Relaxed structures from a DFT study of Al at the Σ19 (331)[1-10] symmetric tilt grain boundary in fcc Cu

They can include metastable forms and reference structures, such as a clean host or a free molecule. Learned potentials proposed many of the starting structures, and made any amorphous part.

A periodic cell (AlCu223), relaxed in r2SCAN with the first 40 atoms held:
224
Lattice="10.1135 0 0 5.0567 11.0209 0 0 0 23.4153" pbc="T T T"
Cu 6.321 10.588 0.041
Cu 8.849 10.588 0.041
Cu 11.377 10.588 0.041
Cu 13.906 10.588 0.041
Cu 3.793 7.366 0.924
Cu 6.321 7.366 0.924
Cu 8.849 7.366 0.924
Cu 11.377 7.366 0.924
Cu 2.528 1.456 1.102
Cu 5.057 1.456 1.102
Cu 7.585 1.456 1.102
Cu 10.113 1.456 1.102
Cu 3.793 3.481 1.735
Cu 6.321 3.481 1.735
Cu 8.849 3.481 1.735
Cu 11.377 3.481 1.735
Cu 5.057 9.271 1.764
Cu 7.585 9.271 1.764
Cu 10.113 9.271 1.764
Cu 12.641 9.271 1.764
Cu 2.528 3.761 21.651
Cu 5.057 3.761 21.651
Cu 7.585 3.761 21.651
Cu 10.113 3.761 21.651
Cu 6.321 8.992 21.681
Cu 8.849 8.992 21.681
Cu 11.377 8.992 21.681
Cu 13.906 8.992 21.681
Cu 5.057 6.966 22.313
Cu 7.585 6.966 22.313
Cu 10.113 6.966 22.313
Cu 12.641 6.966 22.313
Cu 1.264 1.856 22.492
Cu 3.793 1.856 22.492
Cu 6.321 1.856 22.492
Cu 8.849 1.856 22.492
Cu 3.793 5.078 23.374
Cu 6.321 5.078 23.374
Cu 8.849 5.078 23.374
Cu 11.377 5.078 23.374
Cu 5.055 5.629 2.312
Cu 7.584 5.629 2.311
Cu 10.112 5.629 2.308
Cu 12.641 5.629 2.311
Cu 1.262 0.129 2.718
Cu 3.791 0.128 2.716
Cu 6.319 0.128 2.716
Cu 8.848 0.128 2.718
Cu 3.79 7.699 3.339
Cu 6.318 7.699 3.339
Cu 8.847 7.698 3.338
Cu 11.375 7.698 3.338
Cu 2.526 2.152 3.484
Cu 5.055 2.153 3.482
Cu 7.583 2.152 3.484
Cu 10.111 2.153 3.485
Cu 3.791 4.241 4.114
Cu 6.319 4.24 4.115
Cu 8.847 4.242 4.113
Cu 11.376 4.242 4.113
Cu 5.054 9.692 4.286
Cu 7.582 9.69 4.284
Cu 10.111 9.689 4.281
Cu 12.639 9.691 4.284
Cu 5.055 6.255 4.916
Cu 7.583 6.255 4.914
Cu 10.112 6.253 4.912
Cu 12.64 6.255 4.915
Cu 1.262 0.685 5.149
Cu 3.79 0.685 5.144
Cu 6.319 0.685 5.144
Cu 8.847 0.686 5.149
Cu 2.524 2.746 5.852
Cu 5.054 2.743 5.853
Cu 7.584 2.746 5.853
Cu 10.111 2.746 5.854
Cu 3.791 8.259 5.854
Cu 6.317 8.259 5.853
Cu 8.847 8.257 5.851
Cu 11.376 8.258 5.851
Cu 3.79 4.805 6.554
Cu 6.318 4.805 6.554
Cu 8.847 4.807 6.554
Cu 11.375 4.807 6.554
Cu 5.053 10.261 6.793
Cu 7.578 10.259 6.789
Cu 10.111 10.258 6.783
Cu 12.643 10.259 6.79
Cu 5.055 6.823 7.419
Cu 7.581 6.823 7.414
Cu 10.112 6.825 7.413
Cu 12.642 6.823 7.415
Cu 1.258 1.253 7.596
Cu 3.783 1.255 7.589
Cu 6.325 1.255 7.589
Cu 8.849 1.253 7.597
Cu 2.522 3.341 8.223
Cu 5.053 3.34 8.222
Cu 7.586 3.341 8.223
Cu 10.11 3.343 8.222
Cu 6.316 8.816 8.372
Cu 8.841 8.81 8.371
Cu 11.383 8.81 8.372
Cu 13.908 8.816 8.372
Cu 3.791 5.359 8.978
Cu 6.318 5.36 8.979
Cu 8.846 5.366 8.977
Cu 11.376 5.366 8.976
Cu 5.053 10.884 9.403
Cu 7.571 10.884 9.413
Al 10.111 10.876 9.422
Cu 12.649 10.884 9.414
Cu 5.053 7.234 9.938
Cu 7.572 7.233 9.932
Cu 10.109 7.23 9.932
Cu 12.646 7.232 9.932
Cu 1.255 2.022 9.981
Cu 3.779 2.03 9.989
Cu 6.325 2.029 9.989
Cu 8.849 2.022 9.981
Cu 2.52 4.059 10.605
Cu 5.053 4.056 10.606
Cu 7.586 4.058 10.605
Cu 10.11 4.056 10.604
Cu 6.31 9.135 10.794
Cu 8.835 9.11 10.811
Cu 11.378 9.107 10.813
Cu 13.902 9.133 10.795
Cu 3.786 5.939 11.673
Cu 6.315 5.938 11.673
Cu 8.843 5.945 11.669
Cu 11.371 5.946 11.669
Cu 1.262 0.415 11.751
Cu 3.789 0.41 11.757
Cu 6.328 0.409 11.758
Cu 8.855 0.415 11.752
Cu 3.792 3.646 12.628
Cu 6.323 3.646 12.628
Cu 8.852 3.655 12.632
Cu 11.378 3.655 12.631
Cu 5.055 9.553 12.819
Cu 7.576 9.555 12.822
Cu 10.111 9.554 12.825
Cu 12.647 9.555 12.823
Cu 8.846 7.534 13.448
Cu 11.378 7.534 13.448
Cu 2.527 1.745 13.47
Cu 5.058 1.743 13.47
Cu 7.589 1.745 13.469
Cu 10.115 1.746 13.469
Cu 3.792 7.53 13.451
Cu 6.319 7.53 13.451
Cu 2.528 5.383 14.023
Cu 5.056 5.379 14.022
Cu 7.584 5.382 14.024
Cu 10.113 5.386 14.024
Cu 6.319 10.889 14.429
Cu 8.848 10.887 14.428
Cu 11.379 10.887 14.428
Cu 13.908 10.889 14.429
Cu 3.793 3.313 15.046
Cu 6.321 3.313 15.046
Cu 8.85 3.314 15.047
Cu 11.378 3.314 15.047
Cu 5.057 8.861 15.198
Cu 7.586 8.861 15.199
Cu 10.114 8.861 15.201
Cu 12.643 8.861 15.2
Cu 3.793 6.769 15.827
Cu 6.321 6.769 15.827
Cu 8.849 6.77 15.826
Cu 11.378 6.77 15.826
Cu 2.528 1.322 15.994
Cu 5.056 1.322 15.994
Cu 7.585 1.323 15.994
Cu 10.113 1.323 15.995
Cu 2.529 4.755 16.627
Cu 5.057 4.755 16.627
Cu 7.585 4.755 16.627
Cu 10.114 4.756 16.627
Cu 6.321 10.327 16.858
Cu 8.849 10.327 16.858
Cu 11.377 10.327 16.858
Cu 13.906 10.327 16.858
Cu 1.264 2.752 17.563
Cu 3.792 2.752 17.562
Cu 6.321 2.752 17.562
Cu 8.849 2.753 17.563
Cu 5.056 8.263 17.565
Cu 7.584 8.263 17.565
Cu 10.113 8.263 17.567
Cu 12.641 8.263 17.565
Cu 3.792 6.2 18.269
Cu 6.32 6.2 18.269
Cu 8.848 6.2 18.269
Cu 11.377 6.2 18.269
Cu 2.528 0.749 18.5
Cu 5.056 0.749 18.5
Cu 7.584 0.749 18.499
Cu 10.113 0.749 18.499
Cu 2.529 4.184 19.132
Cu 5.057 4.183 19.131
Cu 7.585 4.184 19.131
Cu 10.113 4.184 19.132
Cu 6.32 9.756 19.302
Cu 8.849 9.756 19.301
Cu 11.377 9.756 19.301
Cu 13.905 9.756 19.301
Cu 5.055 7.665 19.932
Cu 7.583 7.665 19.933
Cu 10.112 7.665 19.933
Cu 12.64 7.665 19.932
Cu 1.264 2.19 20.077
Cu 3.792 2.19 20.077
Cu 6.321 2.191 20.077
Cu 8.849 2.19 20.077
Cu 3.792 5.64 20.699
Cu 6.32 5.64 20.698
Cu 8.848 5.64 20.698
Cu 11.377 5.64 20.698
Cu 2.528 0.12 21.104
Cu 5.056 0.12 21.104
Cu 7.585 0.12 21.103
Cu 10.113 0.12 21.104

A periodic cell (AlCu223), relaxed in r2SCAN with the first 40 atoms held:
224
Lattice="10.1135 0 0 5.0567 11.0209 0 0 0 23.4153" pbc="T T T"
Cu 6.321 10.588 0.041
Cu 8.849 10.588 0.041
Cu 11.377 10.588 0.041
Cu 13.906 10.588 0.041
Cu 3.793 7.366 0.924
Cu 6.321 7.366 0.924
Cu 8.849 7.366 0.924
Cu 11.377 7.366 0.924
Cu 2.528 1.456 1.102
Cu 5.057 1.456 1.102
Cu 7.585 1.456 1.102
Cu 10.113 1.456 1.102
Cu 3.793 3.481 1.735
Cu 6.321 3.481 1.735
Cu 8.849 3.481 1.735
Cu 11.377 3.481 1.735
Cu 5.057 9.271 1.764
Cu 7.585 9.271 1.764
Cu 10.113 9.271 1.764
Cu 12.641 9.271 1.764
Cu 2.528 3.761 21.651
Cu 5.057 3.761 21.651
Cu 7.585 3.761 21.651
Cu 10.113 3.761 21.651
Cu 6.321 8.992 21.681
Cu 8.849 8.992 21.681
Cu 11.377 8.992 21.681
Cu 13.906 8.992 21.681
Cu 5.057 6.966 22.313
Cu 7.585 6.966 22.313
Cu 10.113 6.966 22.313
Cu 12.641 6.966 22.313
Cu 1.264 1.856 22.492
Cu 3.793 1.856 22.492
Cu 6.321 1.856 22.492
Cu 8.849 1.856 22.492
Cu 3.793 5.078 23.374
Cu 6.321 5.078 23.374
Cu 8.849 5.078 23.374
Cu 11.377 5.078 23.374
Cu 5.056 5.629 2.312
Cu 7.584 5.629 2.312
Cu 10.112 5.628 2.309
Cu 12.641 5.628 2.309
Cu 1.262 0.129 2.716
Cu 3.791 0.129 2.715
Cu 6.319 0.129 2.716
Cu 8.847 0.129 2.715
Cu 3.79 7.696 3.338
Cu 6.318 7.697 3.338
Cu 8.846 7.697 3.338
Cu 11.375 7.697 3.337
Cu 2.527 2.154 3.482
Cu 5.055 2.155 3.483
Cu 7.583 2.155 3.483
Cu 10.112 2.154 3.482
Cu 3.791 4.243 4.115
Cu 6.32 4.243 4.117
Cu 8.848 4.243 4.116
Cu 11.376 4.242 4.114
Cu 5.054 9.691 4.281
Cu 7.583 9.691 4.281
Cu 10.111 9.691 4.281
Cu 12.639 9.691 4.281
Cu 5.055 6.256 4.919
Cu 7.583 6.256 4.919
Cu 10.112 6.255 4.914
Cu 12.64 6.255 4.914
Cu 1.262 0.688 5.143
Cu 3.791 0.688 5.143
Cu 6.319 0.688 5.143
Cu 8.847 0.688 5.142
Cu 8.847 8.259 5.85
Cu 11.375 8.259 5.849
Cu 2.526 2.748 5.85
Cu 5.055 2.748 5.853
Cu 7.583 2.748 5.852
Cu 10.111 2.748 5.85
Cu 3.79 8.26 5.85
Cu 6.318 8.26 5.851
Cu 3.79 4.809 6.559
Cu 6.318 4.81 6.562
Cu 8.846 4.809 6.558
Cu 11.375 4.808 6.556
Cu 5.054 10.264 6.782
Cu 7.582 10.264 6.781
Cu 10.111 10.262 6.782
Cu 12.639 10.263 6.782
Cu 5.056 6.83 7.421
Cu 7.582 6.83 7.421
Cu 10.11 6.826 7.414
Cu 12.641 6.826 7.414
Cu 6.318 1.249 7.588
Cu 1.261 1.254 7.587
Cu 3.789 1.251 7.588
Cu 8.846 1.252 7.587
Cu 2.526 3.342 8.219
Cu 5.055 3.34 8.221
Cu 7.581 3.34 8.221
Cu 10.109 3.342 8.219
Cu 6.319 8.829 8.363
Cu 8.846 8.826 8.362
Cu 11.376 8.822 8.362
Cu 13.906 8.826 8.362
Cu 3.799 5.366 8.985
Cu 6.318 5.368 8.991
Cu 8.838 5.366 8.985
Cu 11.375 5.367 8.98
Cu 5.055 10.892 9.393
Cu 7.581 10.892 9.392
Cu 10.11 10.88 9.394
Cu 12.638 10.881 9.394
Cu 5.058 7.258 9.932
Cu 7.575 7.258 9.931
Cu 10.1 7.251 9.925
Cu 12.647 7.25 9.925
Cu 1.26 2.017 9.969
Cu 3.79 2.009 9.964
Cu 6.316 2.003 9.964
Cu 8.842 2.009 9.965
Cu 2.533 4.038 10.601
Cu 5.059 4.026 10.603
Cu 7.575 4.026 10.602
Cu 10.101 4.038 10.601
Cu 11.371 9.142 10.788
Cu 6.314 9.162 10.784
Cu 8.84 9.157 10.783
Cu 13.902 9.157 10.784
Cu 3.795 0.424 11.75
Cu 6.324 0.416 11.746
Cu 3.813 5.931 11.656
Cu 6.314 5.929 11.657
Cu 8.815 5.931 11.655
Al 11.37 5.951 11.694
Cu 1.267 0.429 11.754
Cu 8.853 0.424 11.75
Cu 3.795 3.644 12.635
Cu 8.85 3.645 12.635
Cu 11.379 3.612 12.62
Cu 6.323 3.652 12.638
Cu 5.056 9.556 12.812
Cu 7.584 9.556 12.812
Cu 10.11 9.562 12.815
Cu 12.643 9.561 12.815
Cu 3.788 7.53 13.44
Cu 6.321 7.527 13.436
Cu 8.854 7.53 13.438
Cu 2.536 1.735 13.481
Cu 5.061 1.739 13.472
Cu 7.583 1.739 13.472
Cu 10.109 1.735 13.482
Cu 11.377 7.55 13.499
Cu 2.529 5.381 14.029
Cu 5.058 5.383 14.028
Cu 7.583 5.383 14.027
Cu 10.112 5.381 14.029
Cu 6.322 10.882 14.429
Cu 8.849 10.882 14.431
Cu 11.378 10.88 14.43
Cu 13.907 10.882 14.431
Cu 3.793 3.312 15.05
Cu 8.849 3.312 15.05
Cu 11.378 3.309 15.047
Cu 6.322 3.311 15.051
Cu 5.06 8.857 15.191
Cu 7.585 8.856 15.191
Cu 10.109 8.866 15.208
Cu 12.649 8.866 15.209
Cu 3.792 6.771 15.826
Cu 6.321 6.771 15.826
Cu 8.85 6.77 15.825
Cu 11.378 6.773 15.854
Cu 2.528 1.319 15.998
Cu 5.056 1.318 15.993
Cu 7.586 1.317 15.993
Cu 10.114 1.318 15.998
Cu 2.528 4.754 16.627
Cu 5.057 4.756 16.626
Cu 7.585 4.756 16.626
Cu 10.114 4.754 16.627
Cu 6.321 10.323 16.858
Cu 8.846 10.326 16.862
Cu 11.378 10.327 16.864
Cu 13.909 10.326 16.862
Cu 1.264 2.751 17.564
Cu 3.793 2.751 17.562
Cu 6.32 2.751 17.561
Cu 8.848 2.751 17.562
Cu 5.056 8.261 17.563
Cu 7.585 8.261 17.562
Cu 10.113 8.264 17.571
Cu 12.642 8.264 17.572
Cu 3.791 6.2 18.269
Cu 6.32 6.2 18.268
Cu 8.849 6.199 18.269
Cu 11.377 6.197 18.279
Cu 2.527 0.749 18.502
Cu 5.055 0.749 18.501
Cu 7.585 0.749 18.5
Cu 10.114 0.748 18.501
Cu 2.528 4.182 19.132
Cu 5.056 4.183 19.131
Cu 7.584 4.183 19.131
Cu 10.112 4.182 19.132
Cu 6.32 9.754 19.301
Cu 8.848 9.756 19.303
Cu 11.377 9.757 19.305
Cu 13.905 9.756 19.303
Cu 5.055 7.665 19.932
Cu 7.583 7.665 19.931
Cu 10.111 7.665 19.935
Cu 12.64 7.665 19.935
Cu 1.263 2.19 20.078
Cu 3.792 2.191 20.077
Cu 6.32 2.191 20.077
Cu 8.849 2.19 20.077
Cu 3.792 5.639 20.698
Cu 6.32 5.64 20.698
Cu 8.848 5.64 20.699
Cu 11.377 5.638 20.702
Cu 2.528 0.12 21.105
Cu 5.057 0.121 21.104
Cu 7.585 0.121 21.104
Cu 10.113 0.12 21.104

A periodic cell (AlCu223), relaxed in r2SCAN with the first 40 atoms held:
224
Lattice="10.1135 0 0 5.0567 11.0209 0 0 0 23.4153" pbc="T T T"
Cu 6.321 10.588 0.041
Cu 8.849 10.588 0.041
Cu 11.377 10.588 0.041
Cu 13.906 10.588 0.041
Cu 3.793 7.366 0.924
Cu 6.321 7.366 0.924
Cu 8.849 7.366 0.924
Cu 11.377 7.366 0.924
Cu 2.528 1.456 1.102
Cu 5.057 1.456 1.102
Cu 7.585 1.456 1.102
Cu 10.113 1.456 1.102
Cu 3.793 3.481 1.735
Cu 6.321 3.481 1.735
Cu 8.849 3.481 1.735
Cu 11.377 3.481 1.735
Cu 5.057 9.271 1.764
Cu 7.585 9.271 1.764
Cu 10.113 9.271 1.764
Cu 12.641 9.271 1.764
Cu 2.528 3.761 21.651
Cu 5.057 3.761 21.651
Cu 7.585 3.761 21.651
Cu 10.113 3.761 21.651
Cu 6.321 8.992 21.681
Cu 8.849 8.992 21.681
Cu 11.377 8.992 21.681
Cu 13.906 8.992 21.681
Cu 5.057 6.966 22.313
Cu 7.585 6.966 22.313
Cu 10.113 6.966 22.313
Cu 12.641 6.966 22.313
Cu 1.264 1.856 22.492
Cu 3.793 1.856 22.492
Cu 6.321 1.856 22.492
Cu 8.849 1.856 22.492
Cu 3.793 5.078 23.374
Cu 6.321 5.078 23.374
Cu 8.849 5.078 23.374
Cu 11.377 5.078 23.374
Cu 5.056 5.628 2.31
Cu 7.584 5.629 2.311
Cu 10.112 5.629 2.311
Cu 12.64 5.628 2.31
Cu 1.262 0.128 2.715
Cu 3.791 0.129 2.716
Cu 6.319 0.13 2.717
Cu 8.847 0.129 2.717
Cu 3.79 7.7 3.337
Cu 6.318 7.699 3.337
Cu 8.846 7.7 3.337
Cu 11.374 7.7 3.337
Cu 2.526 2.153 3.484
Cu 5.054 2.153 3.485
Cu 7.583 2.153 3.485
Cu 10.112 2.153 3.485
Cu 3.79 4.242 4.114
Cu 6.319 4.242 4.115
Cu 8.847 4.242 4.115
Cu 11.375 4.242 4.113
Cu 5.054 9.693 4.282
Cu 7.583 9.693 4.282
Cu 10.111 9.694 4.283
Cu 12.638 9.694 4.283
Cu 5.054 6.258 4.913
Cu 7.583 6.257 4.913
Cu 10.111 6.256 4.914
Cu 12.639 6.257 4.913
Cu 1.262 0.685 5.144
Cu 3.789 0.687 5.148
Cu 6.318 0.688 5.149
Cu 8.848 0.686 5.148
Cu 6.318 8.264 5.847
Cu 8.847 8.263 5.849
Cu 13.902 8.263 5.849
Cu 2.525 2.746 5.854
Cu 5.053 2.746 5.856
Cu 7.583 2.745 5.856
Cu 10.111 2.746 5.854
Cu 11.375 8.261 5.85
Cu 3.79 4.81 6.553
Cu 6.318 4.811 6.553
Cu 8.845 4.81 6.553
Cu 11.374 4.807 6.553
Cu 5.053 10.261 6.79
Cu 7.582 10.261 6.79
Cu 10.111 10.263 6.79
Cu 12.637 10.263 6.79
Cu 5.056 6.834 7.41
Cu 7.581 6.834 7.41
Cu 10.11 6.828 7.412
Cu 12.641 6.829 7.412
Cu 1.261 1.248 7.595
Cu 3.792 1.25 7.597
Cu 8.843 1.249 7.597
Cu 6.317 1.252 7.599
Cu 2.529 3.339 8.224
Cu 5.057 3.345 8.222
Cu 7.577 3.345 8.222
Cu 10.106 3.339 8.224
Cu 6.319 8.827 8.373
Cu 8.849 8.82 8.368
Cu 11.375 8.817 8.368
Cu 13.902 8.821 8.368
Cu 3.796 5.372 8.97
Cu 6.318 5.374 8.973
Cu 8.84 5.372 8.969
Cu 11.375 5.375 8.97
Cu 5.05 10.88 9.416
Cu 7.584 10.88 9.416
Cu 10.113 10.882 9.403
Cu 12.634 10.883 9.403
Cu 5.049 7.241 9.927
Cu 7.583 7.241 9.927
Cu 10.109 7.238 9.935
Cu 12.637 7.238 9.935
Al 1.258 2.022 10.048
Cu 3.808 2.025 9.983
Cu 6.315 2.021 9.983
Cu 8.822 2.026 9.984
Cu 2.536 4.084 10.603
Cu 5.057 4.063 10.602
Cu 7.577 4.064 10.602
Cu 10.098 4.085 10.603
Cu 6.314 9.11 10.803
Cu 8.844 9.135 10.79
Cu 11.37 9.135 10.789
Cu 13.897 9.136 10.789
Cu 6.324 0.412 11.748
Cu 6.314 5.949 11.666
Cu 3.793 5.955 11.675
Cu 8.835 5.955 11.674
Cu 11.371 5.954 11.679
Cu 1.266 0.359 11.789
Cu 3.789 0.408 11.752
Cu 8.857 0.409 11.752
Cu 3.799 3.661 12.634
Cu 6.323 3.657 12.631
Cu 8.846 3.661 12.633
Cu 11.379 3.652 12.622
Cu 5.046 9.523 12.823
Cu 7.592 9.523 12.823
Cu 10.113 9.547 12.814
Cu 12.638 9.546 12.814
Cu 2.53 1.747 13.469
Cu 5.058 1.745 13.463
Cu 7.586 1.745 13.463
Cu 10.114 1.747 13.469
Cu 3.784 7.522 13.468
Cu 6.32 7.519 13.462
Cu 8.857 7.523 13.466
Cu 11.377 7.531 13.464
Cu 2.527 5.378 14.028
Cu 5.057 5.381 14.033
Cu 7.584 5.381 14.033
Cu 10.114 5.378 14.027
Cu 6.321 10.879 14.419
Cu 8.848 10.884 14.42
Cu 11.378 10.886 14.42
Cu 13.907 10.884 14.419
Cu 3.793 3.31 15.047
Cu 6.321 3.31 15.046
Cu 8.85 3.31 15.047
Cu 11.378 3.313 15.044
Cu 5.058 8.858 15.204
Cu 7.587 8.858 15.204
Cu 10.114 8.864 15.201
Cu 12.643 8.864 15.201
Cu 3.792 6.767 15.836
Cu 6.321 6.768 15.837
Cu 8.85 6.768 15.835
Cu 11.378 6.769 15.832
Cu 2.527 1.318 15.99
Cu 5.056 1.319 15.988
Cu 7.585 1.319 15.988
Cu 10.114 1.318 15.989
Cu 2.529 4.752 16.629
Cu 5.057 4.751 16.63
Cu 7.585 4.751 16.629
Cu 10.114 4.752 16.628
Cu 6.321 10.326 16.856
Cu 8.848 10.327 16.857
Cu 11.377 10.328 16.857
Cu 13.906 10.327 16.857
Cu 1.264 2.749 17.56
Cu 3.792 2.748 17.562
Cu 6.321 2.748 17.561
Cu 8.849 2.748 17.561
Cu 5.056 8.263 17.57
Cu 7.585 8.264 17.57
Cu 10.113 8.264 17.566
Cu 12.641 8.264 17.566
Cu 3.792 6.198 18.272
Cu 6.321 6.198 18.272
Cu 8.849 6.198 18.272
Cu 11.377 6.199 18.271
Cu 2.527 0.748 18.499
Cu 5.056 0.747 18.498
Cu 7.585 0.747 18.498
Cu 10.113 0.748 18.499
Cu 2.528 4.181 19.131
Cu 5.057 4.18 19.132
Cu 7.585 4.18 19.132
Cu 10.113 4.181 19.131
Cu 6.32 9.756 19.302
Cu 8.848 9.756 19.301
Cu 11.377 9.755 19.301
Cu 13.905 9.756 19.302
Cu 5.055 7.665 19.935
Cu 7.583 7.665 19.934
Cu 10.112 7.665 19.933
Cu 12.64 7.665 19.933
Cu 1.264 2.189 20.077
Cu 3.792 2.189 20.077
Cu 6.32 2.188 20.077
Cu 8.849 2.189 20.077
Cu 3.792 5.639 20.699
Cu 6.32 5.639 20.699
Cu 8.849 5.639 20.699
Cu 11.377 5.639 20.698
Cu 2.528 0.12 21.104
Cu 5.056 0.119 21.104
Cu 7.585 0.119 21.104
Cu 10.113 0.12 21.104

A periodic cell (AlCu223), relaxed in r2SCAN with the first 40 atoms held:
224
Lattice="10.1135 0 0 5.0567 11.0209 0 0 0 23.4153" pbc="T T T"
Cu 6.321 10.588 0.041
Cu 8.849 10.588 0.041
Cu 11.377 10.588 0.041
Cu 13.906 10.588 0.041
Cu 3.793 7.366 0.924
Cu 6.321 7.366 0.924
Cu 8.849 7.366 0.924
Cu 11.377 7.366 0.924
Cu 2.528 1.456 1.102
Cu 5.057 1.456 1.102
Cu 7.585 1.456 1.102
Cu 10.113 1.456 1.102
Cu 3.793 3.481 1.735
Cu 6.321 3.481 1.735
Cu 8.849 3.481 1.735
Cu 11.377 3.481 1.735
Cu 5.057 9.271 1.764
Cu 7.585 9.271 1.764
Cu 10.113 9.271 1.764
Cu 12.641 9.271 1.764
Cu 2.528 3.761 21.651
Cu 5.057 3.761 21.651
Cu 7.585 3.761 21.651
Cu 10.113 3.761 21.651
Cu 6.321 8.992 21.681
Cu 8.849 8.992 21.681
Cu 11.377 8.992 21.681
Cu 13.906 8.992 21.681
Cu 5.057 6.966 22.313
Cu 7.585 6.966 22.313
Cu 10.113 6.966 22.313
Cu 12.641 6.966 22.313
Cu 1.264 1.856 22.492
Cu 3.793 1.856 22.492
Cu 6.321 1.856 22.492
Cu 8.849 1.856 22.492
Cu 3.793 5.078 23.374
Cu 6.321 5.078 23.374
Cu 8.849 5.078 23.374
Cu 11.377 5.078 23.374
Cu 5.056 5.629 2.311
Cu 7.584 5.629 2.312
Cu 10.112 5.628 2.309
Cu 12.641 5.628 2.308
Cu 1.262 0.127 2.716
Cu 3.79 0.128 2.716
Cu 6.319 0.127 2.715
Cu 8.847 0.127 2.716
Cu 3.789 7.697 3.338
Cu 6.318 7.697 3.339
Cu 8.846 7.697 3.338
Cu 11.375 7.697 3.337
Cu 2.526 2.151 3.482
Cu 5.054 2.151 3.482
Cu 7.583 2.151 3.483
Cu 10.111 2.151 3.483
Cu 3.791 4.239 4.113
Cu 6.318 4.24 4.115
Cu 8.846 4.239 4.113
Cu 11.375 4.239 4.112
Cu 5.053 9.689 4.283
Cu 7.582 9.689 4.283
Cu 10.11 9.689 4.281
Cu 12.638 9.689 4.281
Cu 5.054 6.254 4.917
Cu 7.582 6.254 4.916
Cu 10.111 6.251 4.911
Cu 12.639 6.251 4.911
Cu 1.261 0.684 5.145
Cu 3.789 0.683 5.144
Cu 6.318 0.684 5.143
Cu 8.846 0.683 5.145
Cu 2.525 2.742 5.85
Cu 11.374 8.255 5.848
Cu 5.053 2.741 5.851
Cu 7.581 2.742 5.852
Cu 10.109 2.742 5.851
Cu 3.79 8.257 5.851
Cu 6.318 8.258 5.855
Cu 8.845 8.256 5.851
Cu 3.79 4.802 6.553
Cu 6.317 4.804 6.556
Cu 8.844 4.802 6.553
Cu 11.374 4.8 6.551
Cu 5.054 10.26 6.788
Cu 7.58 10.26 6.787
Cu 10.108 10.258 6.783
Cu 12.639 10.258 6.783
Cu 5.054 6.822 7.419
Cu 7.581 6.822 7.419
Cu 10.109 6.816 7.407
Cu 12.64 6.816 7.408
Cu 3.786 1.248 7.59
Cu 6.316 1.244 7.589
Cu 8.847 1.247 7.591
Cu 1.26 1.251 7.59
Cu 2.524 3.336 8.219
Cu 5.053 3.33 8.219
Cu 7.58 3.331 8.219
Cu 10.109 3.336 8.22
Cu 6.318 8.82 8.37
Cu 8.842 8.819 8.366
Cu 11.375 8.817 8.361
Cu 13.907 8.819 8.367
Cu 3.795 5.352 8.976
Cu 6.317 5.352 8.981
Cu 8.839 5.352 8.976
Cu 11.374 5.355 8.974
Cu 5.056 10.887 9.399
Cu 7.577 10.887 9.398
Cu 10.107 10.887 9.398
Cu 12.64 10.886 9.4
Cu 5.059 7.234 9.93
Cu 7.572 7.234 9.93
Cu 10.095 7.227 9.914
Cu 12.648 7.226 9.914
Cu 1.258 2.02 9.975
Cu 3.783 2.017 9.971
Cu 6.314 2.018 9.97
Cu 8.845 2.016 9.973
Cu 2.524 4.048 10.604
Cu 5.051 4.04 10.605
Cu 7.58 4.04 10.606
Cu 10.108 4.048 10.604
Cu 6.314 9.14 10.791
Cu 8.829 9.132 10.796
Al 11.371 9.106 10.821
Cu 13.912 9.131 10.797
Cu 1.268 0.417 11.746
Cu 3.792 0.42 11.747
Cu 6.324 0.427 11.749
Cu 8.856 0.418 11.748
Cu 3.789 5.936 11.665
Cu 6.313 5.93 11.668
Cu 8.837 5.936 11.665
Cu 11.37 5.947 11.66
Cu 6.321 3.646 12.633
Cu 3.793 3.653 12.633
Cu 8.85 3.653 12.634
Cu 11.379 3.66 12.632
Cu 5.061 9.561 12.822
Cu 7.578 9.561 12.821
Cu 10.099 9.57 12.834
Cu 12.652 9.57 12.835
Cu 3.796 7.532 13.448
Cu 6.321 7.53 13.444
Cu 8.845 7.533 13.448
Cu 11.377 7.54 13.448
Cu 2.528 1.748 13.466
Cu 5.056 1.742 13.472
Cu 7.588 1.742 13.472
Cu 10.117 1.748 13.466
Cu 2.528 5.389 14.021
Cu 5.056 5.383 14.023
Cu 7.585 5.383 14.023
Cu 10.114 5.389 14.021
Cu 6.322 10.895 14.432
Cu 8.843 10.895 14.437
Cu 11.378 10.893 14.442
Cu 13.913 10.896 14.437
Cu 3.792 3.316 15.047
Cu 6.321 3.314 15.049
Cu 8.851 3.315 15.048
Cu 11.378 3.318 15.046
Cu 5.059 8.863 15.196
Cu 7.586 8.863 15.196
Cu 10.113 8.864 15.204
Cu 12.645 8.864 15.204
Cu 3.793 6.771 15.827
Cu 6.321 6.771 15.825
Cu 8.85 6.771 15.826
Cu 11.378 6.773 15.826
Cu 2.527 1.329 15.997
Cu 5.055 1.326 15.999
Cu 7.587 1.326 15.999
Cu 10.115 1.329 15.997
Cu 2.529 4.758 16.627
Cu 5.057 4.758 16.627
Cu 7.585 4.757 16.627
Cu 10.114 4.757 16.627
Cu 6.321 10.328 16.858
Cu 8.849 10.329 16.861
Cu 11.378 10.329 16.864
Cu 13.907 10.329 16.861
Cu 1.264 2.757 17.566
Cu 3.793 2.756 17.565
Cu 6.321 2.754 17.565
Cu 8.849 2.756 17.565
Cu 5.056 8.264 17.563
Cu 7.585 8.264 17.563
Cu 10.113 8.264 17.567
Cu 12.641 8.264 17.567
Cu 3.792 6.202 18.27
Cu 6.32 6.202 18.269
Cu 8.849 6.202 18.27
Cu 11.377 6.201 18.269
Cu 2.527 0.751 18.5
Cu 5.056 0.751 18.503
Cu 7.585 0.751 18.503
Cu 10.113 0.751 18.5
Cu 2.528 4.186 19.133
Cu 5.057 4.186 19.132
Cu 7.585 4.186 19.132
Cu 10.113 4.186 19.133
Cu 6.32 9.756 19.301
Cu 8.849 9.757 19.302
Cu 11.377 9.757 19.303
Cu 13.905 9.756 19.302
Cu 5.055 7.666 19.932
Cu 7.584 7.666 19.932
Cu 10.112 7.665 19.933
Cu 12.64 7.666 19.934
Cu 1.264 2.191 20.078
Cu 3.792 2.192 20.078
Cu 6.321 2.193 20.078
Cu 8.849 2.192 20.078
Cu 3.792 5.641 20.699
Cu 6.32 5.641 20.699
Cu 8.848 5.641 20.7
Cu 11.377 5.641 20.699
Cu 2.528 0.12 21.104
Cu 5.056 0.12 21.105
Cu 7.585 0.12 21.104
Cu 10.113 0.12 21.103
